Relaxed structures from a DFT study of interstitial H in amorphous Ga-Zn oxide (Ga:Zn = 1:2)

They can include metastable forms and reference structures, such as a clean host or a free molecule. Learned potentials proposed many of the starting structures, and made any amorphous part.

A periodic cell (Ga24HO84Zn48, charge -1), relaxed in r2SCAN:
157
Lattice="12.5407 0 0 0 12.5407 0 0 0 12.5407" pbc="T T T"
O 11.768 0.619 0.047
Zn 11.297 7.035 0.024
Zn 2.178 11.147 0.111
Ga 7.244 7.859 0.256
O 0.43 10.352 0.444
O 6.734 3.258 0.463
Zn 0.948 3.941 0.517
O 8.81 1.363 0.643
Ga 5.62 10.595 0.606
O 4.53 1.519 0.914
O 1.787 5.652 0.915
O 9.599 6.464 0.913
O 10.008 10.888 0.941
Ga 11.693 11.551 1.007
Ga 10.135 4.709 1.062
Zn 8.456 12.028 1.15
Zn 2.664 1.141 1.164
Zn 6.497 5.072 1.24
Ga 3.27 6.804 1.184
O 11.881 4.452 1.647
Zn 12.082 1.684 1.727
O 12.178 7.387 1.712
Zn 0.879 8.833 1.652
O 1.376 2.442 1.899
O 4.729 5.997 1.859
O 2.731 8.336 1.986
O 7.432 8.131 2.091
O 2.451 11.963 2.154
Ga 8.914 2.085 2.319
O 9.018 3.916 2.339
O 5.551 10.444 2.416
Zn 5.495 2.121 2.473
Ga 0.281 5.863 2.509
O 12.241 12.236 2.644
Zn 9.252 7.334 2.654
O 10.576 1.636 2.963
O 4.121 3.414 2.976
Zn 4.105 11.509 3.105
O 8.208 11.745 3.09
O 7.294 1.831 3.159
O 6.578 4.838 3.178
Ga 2.299 3.328 3.264
Ga 6.29 8.969 3.334
O 10.097 8.864 3.449
O 0.757 9.642 3.443
O 1.634 5.002 3.504
Ga 4.78 5.09 3.454
Ga 1.253 11.406 3.545
Zn 2.881 8.891 3.848
O 5.132 0.448 3.895
Ga 8.192 4.582 3.925
Ga 9.074 10.269 3.898
Ga 6.989 0.22 4.026
O 9.188 6.061 4.148
Zn 11.869 8.543 4.137
Ga 11.152 0.332 4.176
O 12.29 6.615 4.296
O 4.855 8.354 4.253
O 2.921 10.817 4.507
O 7.476 9.63 4.649
O 2.438 2.486 4.902
O 10.293 11.299 4.865
O 0.349 12.306 5.041
O 4.135 5.456 5.091
Zn 10.753 5.849 5.231
Zn 1.455 6.014 5.161
Zn 4.107 1.323 5.286
O 8.151 3.519 5.457
O 2.266 7.791 5.452
O 10.52 1.225 5.721
Zn 4.289 7.289 5.703
O 7.377 0.63 5.804
Zn 1.257 1.246 5.821
O 11.492 4.164 5.903
O 5.091 2.763 6.149
Zn 9.98 2.983 6.121
Zn 3.47 3.915 6.065
O 12.243 9.143 6.148
Ga 6.877 2.423 6.211
Zn 11.884 11.014 6.206
Zn 3.501 11.107 6.325
Zn 9.344 12.408 6.315
Zn 6.903 9.783 6.485
O 2.954 0.467 6.646
O 1.819 4.859 6.785
Ga 1.425 8.687 6.822
O 5.409 11.005 6.92
O 10.156 6.595 6.974
Ga 0.219 3.895 7.206
O 0.634 2.114 7.418
O 8.413 11.109 7.399
Zn 11.354 8.026 7.493
O 6.873 8.14 7.513
O 2.242 10.148 7.5
O 3.997 7.233 7.576
Zn 8.596 7.459 7.732
Zn 6.827 12.265 7.728
O 11.073 11.796 7.778
O 9.382 3.279 7.996
O 6.827 1.837 8.102
Zn 2.539 6.186 8.135
O 0.681 7.469 8.09
Zn 10.072 5.067 8.283
Zn 11.929 0.906 8.428
Ga 2.537 0.999 8.392
Ga 5.462 7.59 8.603
O 9.949 8.931 8.553
O 11.923 4.55 8.741
Ga 9.778 10.783 8.683
Zn 4.872 10.771 8.805
O 3.32 2.604 8.873
Zn 5.155 2.196 9.06
O 1.091 0.183 9.236
Ga 8.232 2.584 9.166
Zn 1.969 10.967 9.244
O 3.689 12.215 9.242
O 8.985 6.302 9.405
Zn 0.164 6.166 9.479
O 5.807 6.133 9.602
O 6.647 11.374 9.573
O 5.063 9.064 9.677
O 2.095 5.564 9.869
O 11.435 1.797 10.077
Zn 9.765 7.808 10.253
Zn 2.584 3.717 10.362
O 7.494 3.696 10.414
Zn 7.501 5.61 10.417
O 9.82 11.347 10.422
O 8.524 1.375 10.57
Zn 6.798 9.725 10.625
Zn 11.619 3.736 10.696
O 5.457 1.394 10.824
O 2.069 9.868 10.767
Zn 7.044 0.14 10.926
Zn 3.962 0.109 11.139
Zn 10.307 0.609 11.122
Zn 0.611 1.188 11.075
O 12.031 5.765 11.242
Zn 4.843 5.851 11.242
O 0.972 3.159 11.34
O 11.116 8.613 11.348
Zn 3.839 9.007 11.283
Zn 0.415 9.131 11.317
O 8.298 8.678 11.409
O 4.192 4.029 11.468
Zn 1.615 6.395 11.59
Zn 9.759 9.996 11.822
O 2.206 0.464 11.934
O 3.575 7.156 11.902
Ga 8.292 2.797 11.964
O 9.923 3.728 12.05
H 1.05 7.834 12.14
Ga 5.179 2.678 12.171
O 6.792 6.166 12.231
O 4.095 10.963 12.203
O 5.826 8.962 12.313
O 7.039 11.551 12.497

A periodic cell (Ga24HO84Zn48, charge -1), relaxed in HSE06:
157
Lattice="12.5407 0 0 0 12.5407 0 0 0 12.5407" pbc="T T T"
O 11.777 0.609 0.05
Zn 11.306 7.037 0.033
Zn 2.173 11.153 0.099
Ga 7.235 7.868 0.251
O 6.74 3.266 0.45
Zn 0.955 3.939 0.533
O 0.431 10.352 0.453
O 8.803 1.367 0.646
Ga 5.614 10.595 0.607
O 4.53 1.538 0.919
O 1.801 5.644 0.92
O 9.616 6.456 0.927
O 10.009 10.9 0.928
Ga 11.694 11.547 1.01
Ga 10.137 4.705 1.073
Zn 2.667 1.138 1.165
Zn 6.491 5.077 1.229
Ga 3.273 6.8 1.182
Zn 8.451 12.029 1.156
O 11.883 4.455 1.649
Zn 12.09 1.663 1.734
O 12.201 7.384 1.714
Zn 0.899 8.831 1.657
O 1.38 2.441 1.907
O 4.723 5.983 1.855
O 2.744 8.324 1.996
O 7.415 8.129 2.084
O 2.452 11.969 2.162
Ga 8.918 2.087 2.317
O 9.033 3.912 2.356
O 5.539 10.437 2.411
Zn 5.489 2.116 2.485
Ga 0.273 5.859 2.516
O 12.239 12.229 2.645
Zn 9.23 7.334 2.66
O 10.574 1.618 2.954
O 4.115 3.411 2.987
Zn 4.107 11.517 3.115
O 8.195 11.742 3.099
O 7.299 1.83 3.152
O 6.579 4.836 3.168
Ga 2.295 3.33 3.269
Ga 6.285 8.972 3.332
Ga 4.786 5.08 3.446
O 10.087 8.869 3.44
O 0.761 9.645 3.443
O 1.62 4.996 3.508
Ga 1.255 11.404 3.542
O 5.139 0.453 3.903
Ga 8.182 4.578 3.927
Zn 2.89 8.888 3.855
Ga 9.068 10.269 3.898
Ga 6.995 0.234 4.032
Zn 11.865 8.545 4.119
Ga 11.152 0.328 4.174
O 9.163 6.061 4.152
O 12.274 6.613 4.292
O 4.863 8.361 4.267
O 2.923 10.817 4.505
O 7.476 9.624 4.643
O 2.439 2.487 4.901
O 10.29 11.3 4.857
O 0.353 12.312 5.03
O 4.144 5.45 5.078
Zn 10.735 5.855 5.226
Zn 1.437 6.017 5.158
Zn 4.111 1.338 5.293
O 8.14 3.519 5.456
O 2.261 7.786 5.456
O 10.513 1.222 5.706
Zn 4.285 7.273 5.697
O 7.374 0.642 5.806
Zn 1.262 1.247 5.831
O 11.471 4.174 5.913
Zn 9.974 2.975 6.119
Zn 3.464 3.921 6.051
O 12.242 9.15 6.144
Ga 6.875 2.429 6.222
O 5.095 2.772 6.156
Zn 11.883 11.022 6.196
Zn 3.493 11.104 6.327
Zn 9.344 12.404 6.306
Zn 6.892 9.774 6.475
O 2.961 0.469 6.65
O 1.804 4.861 6.782
Ga 1.415 8.686 6.816
O 5.411 11.004 6.921
O 10.154 6.605 6.971
Ga 0.204 3.899 7.201
O 0.609 2.125 7.4
O 8.417 11.119 7.404
Zn 11.348 8.037 7.484
O 6.868 8.133 7.505
O 2.239 10.138 7.497
O 4.002 7.223 7.573
Zn 8.593 7.457 7.734
Zn 6.829 12.262 7.726
O 11.078 11.798 7.774
O 9.371 3.28 7.993
O 6.828 1.845 8.108
Zn 2.53 6.193 8.126
O 0.675 7.477 8.089
Zn 10.066 5.07 8.267
Zn 11.945 0.909 8.43
Ga 2.57 0.978 8.403
Ga 5.462 7.582 8.595
O 9.947 8.94 8.551
O 11.913 4.55 8.739
Ga 9.784 10.789 8.676
Zn 4.888 10.759 8.802
O 3.327 2.585 8.885
Zn 5.172 2.231 9.09
O 1.107 0.191 9.228
Ga 8.235 2.582 9.168
Zn 1.964 10.962 9.237
O 3.69 12.188 9.247
O 8.983 6.308 9.402
Zn 0.176 6.149 9.472
O 5.806 6.128 9.592
O 6.648 11.376 9.577
O 5.066 9.05 9.674
O 2.101 5.569 9.865
O 11.443 1.791 10.081
Zn 9.743 7.827 10.247
Zn 2.587 3.721 10.359
O 7.502 3.693 10.411
Zn 7.498 5.606 10.408
O 9.828 11.346 10.412
O 8.527 1.381 10.572
Zn 6.787 9.726 10.629
Zn 11.633 3.735 10.699
O 5.458 1.392 10.834
O 2.058 9.872 10.764
Zn 7.047 0.14 10.931
Zn 3.965 0.101 11.139
Zn 10.312 0.606 11.118
Zn 0.615 1.194 11.078
O 12.058 5.773 11.249
Zn 4.841 5.853 11.231
O 0.978 3.163 11.349
O 11.111 8.605 11.346
Zn 3.829 9.004 11.275
Zn 0.411 9.13 11.332
O 4.211 4.02 11.449
O 8.292 8.689 11.415
Zn 1.61 6.378 11.602
Zn 9.766 9.999 11.816
O 2.214 0.468 11.935
O 3.579 7.155 11.905
Ga 8.298 2.8 11.964
O 9.923 3.73 12.061
Ga 5.187 2.678 12.175
O 6.798 6.178 12.226
H 1.074 7.844 12.159
O 4.093 10.958 12.205
O 5.825 8.971 12.31
O 7.027 11.558 12.508

A periodic cell (Ga24HO84Zn48, charge +1), relaxed in r2SCAN:
157
Lattice="12.5407 0 0 0 12.5407 0 0 0 12.5407" pbc="T T T"
O 11.768 0.522 0.025
Zn 11.264 7.298 0.153
Ga 7.134 7.858 0.248
O 6.736 3.223 0.448
O 0.408 10.277 0.4
Zn 0.959 3.869 0.53
O 8.883 1.391 0.613
Ga 5.576 10.624 0.554
O 4.555 1.462 0.9
O 1.873 5.578 0.873
O 9.687 6.487 0.929
Ga 10.168 4.719 1.026
O 9.923 10.912 0.982
Ga 11.645 11.457 0.987
Zn 2.689 1.102 1.153
Ga 3.347 6.631 1.158
Zn 8.398 12.099 1.182
Zn 6.538 5.026 1.252
O 11.917 4.511 1.577
Zn 12.128 1.543 1.708
O 12.434 7.416 1.672
H 3.647 8.937 1.724
Zn 0.931 8.966 1.698
O 1.376 2.399 1.886
O 2.892 8.35 1.913
O 4.816 6.048 1.951
O 7.385 8.107 2.076
O 2.424 11.926 2.124
Ga 8.972 2.095 2.303
O 9.049 3.928 2.296
O 5.336 10.29 2.334
Zn 5.53 2.121 2.443
Ga 0.269 5.848 2.539
O 12.213 12.13 2.633
Zn 9.177 7.322 2.677
O 10.627 1.623 2.948
O 4.108 3.397 2.912
O 7.346 1.814 3.123
Zn 4.098 11.567 3.094
O 8.107 11.678 3.075
O 6.588 4.71 3.172
Ga 2.296 3.301 3.253
Ga 6.24 8.944 3.325
O 10.12 8.852 3.381
O 1.64 4.99 3.491
Ga 4.809 5.017 3.485
O 0.876 9.594 3.509
Ga 1.254 11.424 3.556
O 5.145 0.469 3.87
Ga 8.207 4.537 3.927
Ga 9.052 10.232 3.852
Ga 7 0.239 4.034
Zn 2.852 8.958 4.04
O 9.16 6.043 4.147
Zn 11.868 8.528 4.14
Ga 11.137 0.31 4.175
O 12.24 6.577 4.271
O 4.786 8.358 4.258
O 2.928 10.894 4.521
O 7.463 9.555 4.612
O 10.257 11.277 4.828
O 2.43 2.454 4.885
O 0.326 12.309 5.033
O 4.149 5.389 5.107
Zn 1.388 5.947 5.184
Zn 4.094 1.282 5.29
Zn 10.709 5.846 5.259
O 8.159 3.498 5.471
O 2.239 7.714 5.453
O 10.494 1.201 5.715
Zn 4.286 7.221 5.682
O 7.364 0.628 5.809
Zn 1.23 1.257 5.846
O 11.448 4.202 6.037
Zn 3.44 3.862 6.07
O 12.231 9.115 6.111
Ga 6.862 2.42 6.213
O 5.068 2.723 6.167
Zn 9.977 2.949 6.167
Zn 11.847 10.978 6.173
Zn 9.319 12.373 6.298
Zn 3.481 11.105 6.356
Zn 6.898 9.759 6.453
O 2.923 0.454 6.655
O 1.779 4.799 6.791
Ga 1.41 8.643 6.813
O 5.399 10.991 6.883
O 10.13 6.599 6.989
Ga 0.184 3.879 7.311
O 8.369 11.066 7.363
O 0.573 2.093 7.454
Zn 11.346 8.021 7.493
O 6.873 8.137 7.521
O 2.236 10.094 7.497
O 4.004 7.192 7.551
O 11.018 11.73 7.744
Zn 6.806 12.245 7.703
Zn 8.595 7.475 7.776
O 9.418 3.274 8.049
O 0.67 7.414 8.016
O 6.825 1.84 8.097
Zn 2.578 6.114 8.087
Zn 10.048 5.085 8.283
Zn 11.914 0.79 8.37
Ga 2.517 0.892 8.419
Ga 5.462 7.551 8.575
O 9.953 8.92 8.573
Zn 4.853 10.722 8.749
Ga 9.711 10.759 8.669
O 3.285 2.5 8.902
O 11.888 4.556 8.91
Zn 5.137 2.171 9.011
O 1.054 0.072 9.224
Ga 8.206 2.593 9.166
Zn 1.935 10.846 9.27
O 3.626 12.093 9.26
Zn 0.23 6.167 9.468
O 9.039 6.332 9.468
O 5.835 6.114 9.592
O 5.022 9.021 9.642
O 6.598 11.354 9.55
O 2.131 5.434 9.789
O 11.4 1.6 10.044
Zn 9.736 7.882 10.308
Zn 2.543 3.605 10.357
O 7.502 3.721 10.421
Zn 7.536 5.633 10.427
O 9.628 11.355 10.393
O 8.498 1.391 10.574
Zn 11.488 3.448 10.584
Zn 6.731 9.681 10.555
O 5.444 1.379 10.786
O 1.975 9.68 10.784
Zn 7.044 0.117 10.884
Zn 0.574 1.105 11.048
Zn 3.966 0.099 11.112
Zn 10.233 0.53 11.16
Zn 4.872 5.758 11.193
O 0.098 6.945 11.215
Zn 0.272 8.987 11.187
Zn 3.831 8.985 11.237
O 0.839 3.179 11.311
O 8.178 8.669 11.404
O 4.137 3.988 11.505
Zn 1.85 6.256 11.539
O 10.931 8.815 11.476
O 2.198 0.48 11.901
Ga 8.301 2.805 11.943
O 3.596 7.117 11.902
Zn 9.502 10.096 11.861
O 9.976 3.769 11.971
Ga 5.178 2.638 12.154
O 6.768 6.138 12.248
O 4.024 10.936 12.157
O 5.725 8.958 12.304
Zn 2.096 11.149 12.538
O 7.002 11.586 12.51

A periodic cell (Ga24HO84Zn48, charge +1), relaxed in HSE06:
157
Lattice="12.5407 0 0 0 12.5407 0 0 0 12.5407" pbc="T T T"
O 11.776 0.513 0.028
Zn 11.274 7.289 0.161
Ga 7.13 7.865 0.245
O 6.741 3.232 0.435
O 0.409 10.268 0.412
Zn 0.966 3.871 0.542
O 8.87 1.391 0.618
Ga 5.57 10.623 0.56
O 1.901 5.561 0.847
O 4.547 1.483 0.902
O 9.702 6.476 0.944
Ga 10.165 4.71 1.036
O 9.929 10.922 0.971
Ga 11.651 11.454 0.991
Ga 3.349 6.629 1.148
Zn 2.687 1.088 1.154
Zn 6.53 5.029 1.24
Zn 8.396 12.092 1.187
O 11.914 4.512 1.58
Zn 12.13 1.529 1.716
O 12.458 7.398 1.668
H 3.649 8.924 1.734
Zn 0.935 8.958 1.711
O 1.377 2.397 1.89
O 4.809 6.034 1.939
O 2.898 8.337 1.913
O 7.373 8.106 2.072
O 2.426 11.93 2.142
Ga 8.969 2.092 2.302
O 9.06 3.92 2.314
O 5.335 10.29 2.337
Zn 5.517 2.112 2.453
Ga 0.24 5.842 2.558
O 12.212 12.125 2.635
Zn 9.164 7.324 2.683
O 10.619 1.605 2.94
O 4.102 3.398 2.925
O 7.343 1.812 3.117
Zn 4.099 11.564 3.109
O 8.105 11.681 3.087
O 6.589 4.719 3.164
Ga 2.292 3.305 3.252
Ga 6.238 8.945 3.324
O 10.112 8.857 3.383
O 1.622 4.986 3.483
Ga 4.813 5.015 3.473
O 0.873 9.596 3.512
Ga 1.255 11.422 3.557
O 5.148 0.468 3.878
Ga 8.198 4.534 3.929
Ga 9.048 10.235 3.857
Ga 7.001 0.249 4.038
Zn 2.852 8.952 4.048
O 9.144 6.039 4.148
Zn 11.862 8.535 4.146
Ga 11.136 0.308 4.173
O 12.225 6.578 4.274
O 4.79 8.355 4.254
O 2.926 10.885 4.525
O 7.461 9.555 4.607
O 10.256 11.278 4.824
O 2.428 2.459 4.881
O 0.329 12.316 5.025
O 4.147 5.39 5.088
Zn 1.382 5.952 5.175
Zn 4.097 1.3 5.293
Zn 10.691 5.846 5.261
O 8.15 3.497 5.47
O 2.234 7.715 5.461
O 10.489 1.199 5.702
Zn 4.29 7.212 5.677
O 7.361 0.639 5.809
Zn 1.234 1.262 5.851
O 11.433 4.207 6.044
Zn 3.437 3.87 6.051
O 12.23 9.126 6.115
Ga 6.861 2.425 6.221
O 5.074 2.735 6.166
Zn 9.973 2.944 6.168
Zn 11.845 10.991 6.168
Zn 9.319 12.372 6.289
Zn 3.476 11.106 6.36
Zn 6.897 9.757 6.451
O 2.928 0.459 6.656
O 1.768 4.804 6.785
Ga 1.401 8.645 6.813
O 5.4 10.99 6.888
O 10.131 6.607 6.989
Ga 0.174 3.885 7.306
O 0.554 2.104 7.438
O 8.372 11.075 7.367
O 4.011 7.184 7.547
Zn 11.338 8.032 7.487
O 6.87 8.128 7.505
O 2.235 10.086 7.496
O 11.022 11.734 7.745
Zn 6.807 12.245 7.702
Zn 8.592 7.468 7.776
O 9.409 3.275 8.048
O 0.663 7.427 8.02
O 6.824 1.848 8.1
Zn 2.571 6.119 8.074
Zn 10.049 5.087 8.277
Zn 11.927 0.795 8.376
Ga 2.542 0.88 8.424
Ga 5.466 7.546 8.566
O 9.949 8.929 8.571
Ga 9.716 10.765 8.664
Zn 4.871 10.717 8.752
O 3.292 2.485 8.913
O 11.888 4.562 8.909
Zn 5.151 2.198 9.041
O 1.069 0.084 9.22
Ga 8.208 2.59 9.167
Zn 1.934 10.848 9.261
O 3.63 12.077 9.262
Zn 0.244 6.165 9.466
O 9.035 6.334 9.462
O 5.836 6.11 9.579
O 5.032 9.011 9.639
O 6.602 11.359 9.556
O 2.139 5.437 9.78
O 11.403 1.598 10.05
Zn 9.713 7.897 10.301
Zn 2.548 3.609 10.353
O 7.511 3.716 10.418
Zn 7.532 5.626 10.417
O 9.642 11.35 10.388
O 8.499 1.393 10.575
Zn 11.5 3.444 10.585
Zn 6.725 9.689 10.566
O 5.444 1.377 10.799
O 1.966 9.696 10.786
Zn 7.044 0.118 10.894
Zn 3.966 0.094 11.112
Zn 0.577 1.111 11.055
Zn 10.238 0.525 11.155
Zn 4.874 5.766 11.182
O 0.112 6.948 11.21
Zn 0.271 8.976 11.194
Zn 3.832 8.99 11.229
O 0.845 3.182 11.317
O 8.174 8.679 11.411
O 4.157 3.986 11.483
Zn 1.861 6.255 11.532
O 10.928 8.792 11.478
O 2.2 0.471 11.903
Ga 8.306 2.804 11.942
O 3.602 7.125 11.899
Zn 9.522 10.091 11.857
O 9.973 3.767 11.981
Ga 5.183 2.642 12.158
O 6.771 6.15 12.241
O 4.026 10.932 12.16
O 5.728 8.966 12.306
Zn 2.088 11.14 12.509
O 6.991 11.588 12.522

A periodic cell (Ga24HO84Zn48, charge +1), relaxed in r2SCAN:
157
Lattice="12.5407 0 0 0 12.5407 0 0 0 12.5407" pbc="T T T"
O 11.744 0.518 0.024
Zn 2.136 11.12 0.128
Zn 11.203 7.327 0.158
Ga 7.337 8.016 0.346
O 6.701 3.287 0.404
O 0.415 10.265 0.422
Zn 0.969 3.888 0.542
O 8.82 1.399 0.618
Ga 5.573 10.585 0.609
O 4.549 1.461 0.911
O 1.848 5.606 0.933
O 9.601 6.504 0.912
Ga 10.137 4.735 1.026
O 9.933 10.914 0.989
Ga 11.662 11.451 1.009
Zn 2.677 1.111 1.157
Ga 3.341 6.765 1.199
Zn 8.384 12.081 1.175
Zn 6.481 4.989 1.307
O 11.887 4.525 1.556
Zn 12.108 1.561 1.702
O 12.315 7.425 1.691
Zn 0.987 8.882 1.693
O 1.367 2.406 1.879
O 4.794 5.965 1.872
O 2.814 8.322 1.96
O 2.442 11.937 2.139
O 7.478 8.168 2.156
Ga 8.938 2.096 2.31
O 8.994 3.938 2.278
O 5.545 10.447 2.421
Zn 5.472 2.072 2.494
Ga 0.294 5.861 2.501
O 12.23 12.184 2.626
Zn 9.238 7.307 2.732
O 10.602 1.643 2.942
O 4.108 3.393 2.946
O 7.31 1.828 3.139
Zn 4.104 11.521 3.105
O 8.184 11.734 3.093
O 6.582 4.803 3.24
Ga 2.29 3.285 3.262
O 10.127 8.857 3.421
Ga 6.292 9.001 3.371
O 1.597 4.946 3.501
Ga 4.779 5.045 3.478
O 0.8 9.626 3.477
Ga 1.259 11.403 3.557
Zn 2.926 8.881 3.847
O 5.134 0.459 3.893
Ga 8.208 4.54 3.948
Ga 9.084 10.257 3.865
Ga 6.993 0.225 4.032
Zn 11.889 8.525 4.121
Ga 11.147 0.331 4.166
O 9.216 6.01 4.166
O 12.283 6.589 4.275
O 4.87 8.333 4.263
O 2.934 10.812 4.497
O 7.506 9.613 4.661
O 10.293 11.293 4.834
O 2.431 2.443 4.896
O 0.34 12.313 5.027
O 4.078 5.42 5.085
Zn 1.459 5.976 5.147
Zn 4.09 1.275 5.309
Zn 10.776 5.845 5.265
O 2.295 7.746 5.42
O 8.156 3.497 5.49
O 10.503 1.214 5.713
Zn 4.311 7.25 5.696
O 7.364 0.623 5.81
Zn 1.235 1.247 5.849
Zn 3.442 3.865 6.06
O 11.44 4.195 6.072
O 12.263 9.12 6.129
Ga 6.853 2.409 6.206
O 5.064 2.73 6.167
Zn 9.968 2.949 6.185
Zn 11.87 10.98 6.153
Zn 3.502 11.063 6.317
Zn 9.332 12.377 6.288
Zn 6.928 9.764 6.491
O 2.926 0.412 6.645
O 1.786 4.797 6.789
Ga 1.453 8.668 6.765
O 5.409 10.976 6.895
O 10.174 6.603 7.003
Ga 0.203 3.869 7.305
O 8.387 11.071 7.365
O 0.586 2.082 7.462
Zn 11.39 8.027 7.487
O 2.288 10.079 7.515
O 4.051 7.142 7.572
O 6.897 8.137 7.569
O 11.037 11.73 7.727
Zn 6.815 12.243 7.704
Zn 8.632 7.484 7.756
Zn 2.518 6.155 8.04
O 0.747 7.395 7.991
O 6.814 1.835 8.098
O 9.434 3.285 8.079
Zn 10.09 5.089 8.287
Ga 2.513 0.85 8.405
Zn 11.921 0.782 8.37
Ga 5.465 7.598 8.612
O 9.986 8.921 8.565
Ga 9.737 10.763 8.653
Zn 4.858 10.73 8.758
O 3.265 2.475 8.865
O 11.948 4.569 8.925
Zn 5.116 2.123 9.03
O 1.052 0.046 9.229
Ga 8.194 2.59 9.158
Zn 1.946 10.82 9.289
O 3.632 12.093 9.278
Zn 0.267 6.194 9.461
O 9.026 6.332 9.466
O 6.61 11.365 9.547
O 5.762 6.197 9.74
O 5.027 9.049 9.691
O 2.309 5.455 9.849
O 11.405 1.601 10.038
Zn 2.416 3.473 10.317
Zn 7.492 5.606 10.333
Zn 9.747 7.889 10.29
O 7.455 3.72 10.397
O 9.65 11.386 10.364
O 8.489 1.407 10.579
Zn 11.457 3.445 10.592
Zn 6.729 9.727 10.614
Zn 4.231 5.602 10.671
O 5.438 1.355 10.805
O 1.983 9.645 10.784
Zn 7.042 0.116 10.898
Zn 3.956 0.064 11.139
Zn 0.56 1.056 11.064
Zn 10.229 0.551 11.16
O 0.048 6.929 11.195
Zn 0.279 9.018 11.225
O 0.785 3.17 11.332
Zn 3.823 8.967 11.295
O 8.238 8.722 11.402
O 4.011 3.866 11.456
O 10.942 8.825 11.459
Zn 1.758 6.296 11.646
Zn 9.568 10.155 11.833
O 2.188 0.445 11.923
Ga 8.275 2.816 11.939
O 3.569 7.094 11.884
O 9.935 3.79 11.961
H 5.976 6.457 12.011
Ga 5.145 2.632 12.154
O 4.042 10.899 12.185
O 6.878 6.252 12.322
O 5.803 8.921 12.368
O 7.009 11.528 12.487

A periodic cell (Ga24HO84Zn48, charge +1), relaxed in HSE06:
157
Lattice="12.5407 0 0 0 12.5407 0 0 0 12.5407" pbc="T T T"
O 11.754 0.509 0.025
Zn 2.132 11.123 0.119
Zn 11.207 7.323 0.17
Ga 7.328 8.03 0.344
O 6.706 3.299 0.389
O 0.417 10.258 0.432
O 8.81 1.402 0.624
Zn 0.973 3.884 0.553
Ga 5.568 10.587 0.613
O 4.547 1.482 0.914
O 1.861 5.596 0.923
O 9.615 6.491 0.929
Ga 10.138 4.726 1.038
O 9.938 10.927 0.975
Ga 11.668 11.447 1.011
Zn 2.68 1.106 1.158
Ga 3.338 6.761 1.199
Zn 8.383 12.078 1.181
Zn 6.469 5.001 1.288
O 11.888 4.526 1.558
Zn 12.114 1.543 1.709
O 12.336 7.415 1.688
Zn 0.993 8.88 1.71
O 1.372 2.404 1.886
O 4.784 5.954 1.868
O 2.815 8.306 1.972
O 2.442 11.939 2.146
O 7.463 8.169 2.151
Ga 8.941 2.093 2.311
O 9.015 3.929 2.3
O 5.532 10.439 2.419
Zn 5.468 2.069 2.502
Ga 0.284 5.855 2.507
O 12.23 12.175 2.626
Zn 9.218 7.308 2.741
O 10.6 1.624 2.935
O 4.103 3.39 2.958
O 7.314 1.825 3.134
Zn 4.105 11.526 3.116
O 8.172 11.73 3.102
O 6.583 4.8 3.222
Ga 2.288 3.289 3.265
O 10.116 8.861 3.418
Ga 6.288 9.004 3.372
O 1.59 4.946 3.497
Ga 4.785 5.036 3.47
O 0.795 9.63 3.485
Ga 1.261 11.399 3.556
O 5.139 0.462 3.901
Ga 8.197 4.536 3.948
Zn 2.937 8.874 3.855
Ga 9.078 10.257 3.869
Ga 6.997 0.237 4.036
Zn 11.882 8.526 4.115
Ga 11.148 0.327 4.165
O 9.19 6.009 4.173
O 12.268 6.584 4.27
O 4.88 8.338 4.277
O 2.933 10.808 4.496
O 7.506 9.609 4.658
O 10.29 11.293 4.828
O 2.43 2.448 4.895
O 0.343 12.318 5.017
O 4.091 5.413 5.073
Zn 1.443 5.977 5.143
Zn 4.093 1.291 5.314
Zn 10.757 5.843 5.26
O 2.292 7.739 5.428
O 8.144 3.495 5.487
O 10.498 1.212 5.7
Zn 4.313 7.233 5.693
O 7.363 0.632 5.811
Zn 1.239 1.25 5.853
Zn 3.44 3.871 6.047
O 11.424 4.201 6.08
O 12.262 9.125 6.129
Zn 11.87 10.988 6.145
Ga 6.851 2.413 6.217
O 5.069 2.737 6.174
Zn 9.962 2.943 6.182
Zn 3.494 11.062 6.318
Zn 9.333 12.375 6.28
Zn 6.922 9.761 6.487
O 2.929 0.414 6.647
O 1.774 4.802 6.786
Ga 1.445 8.665 6.761
O 5.409 10.977 6.898
O 10.174 6.609 6.998
Ga 0.193 3.874 7.301
O 0.569 2.093 7.447
O 8.39 11.078 7.368
Zn 11.383 8.034 7.479
O 2.281 10.07 7.509
O 4.06 7.128 7.572
O 6.893 8.129 7.558
O 11.04 11.732 7.723
Zn 6.818 12.241 7.703
Zn 8.63 7.479 7.755
Zn 2.512 6.163 8.031
O 0.742 7.401 7.993
O 6.815 1.841 8.103
O 9.423 3.284 8.075
Zn 10.09 5.089 8.275
Ga 2.533 0.837 8.409
Zn 11.932 0.785 8.375
Ga 5.47 7.593 8.606
O 9.983 8.928 8.562
Ga 9.743 10.768 8.645
Zn 4.873 10.725 8.76
O 3.268 2.458 8.875
O 11.945 4.574 8.924
Zn 5.125 2.142 9.052
O 1.065 0.055 9.226
Ga 8.198 2.584 9.16
Zn 1.945 10.819 9.279
O 3.633 12.077 9.279
Zn 0.279 6.189 9.464
O 9.022 6.336 9.456
O 6.613 11.369 9.552
O 5.763 6.2 9.739
O 5.032 9.039 9.687
O 2.311 5.461 9.844
O 11.407 1.6 10.041
Zn 2.426 3.482 10.318
Zn 7.49 5.597 10.319
Zn 9.724 7.904 10.283
O 7.47 3.715 10.394
O 9.666 11.38 10.356
O 8.49 1.408 10.582
Zn 11.471 3.44 10.593
Zn 6.719 9.732 10.623
Zn 4.228 5.614 10.672
O 5.436 1.353 10.815
O 1.974 9.657 10.784
Zn 7.04 0.118 10.906
Zn 3.954 0.057 11.137
Zn 0.562 1.058 11.069
Zn 10.234 0.545 11.153
O 0.059 6.935 11.192
Zn 0.277 9.01 11.235
O 0.794 3.172 11.335
Zn 3.816 8.972 11.285
O 4.034 3.865 11.435
O 8.232 8.734 11.41
O 10.937 8.805 11.461
Zn 1.762 6.297 11.648
Zn 9.584 10.151 11.826
O 2.193 0.444 11.925
Ga 8.282 2.816 11.941
O 3.568 7.1 11.888
O 9.936 3.787 11.973
H 5.995 6.481 11.983
Ga 5.152 2.635 12.155
O 4.042 10.898 12.189
O 6.882 6.272 12.314
O 5.802 8.932 12.367
O 6.999 11.533 12.498
